Relaxed crystal structures

Ta2GeB (P63/mmc), relaxed in r2SCAN:
{"group": "P6_3/mmc", "cell": {"a": 3.275, "c": 12.634}, "sites": [["Ta", "4f", "1/3", "2/3", 0.0974], ["Ge", "2d", "1/3", "2/3", 0.75], ["B", "2a", 0, 0, 0]]}
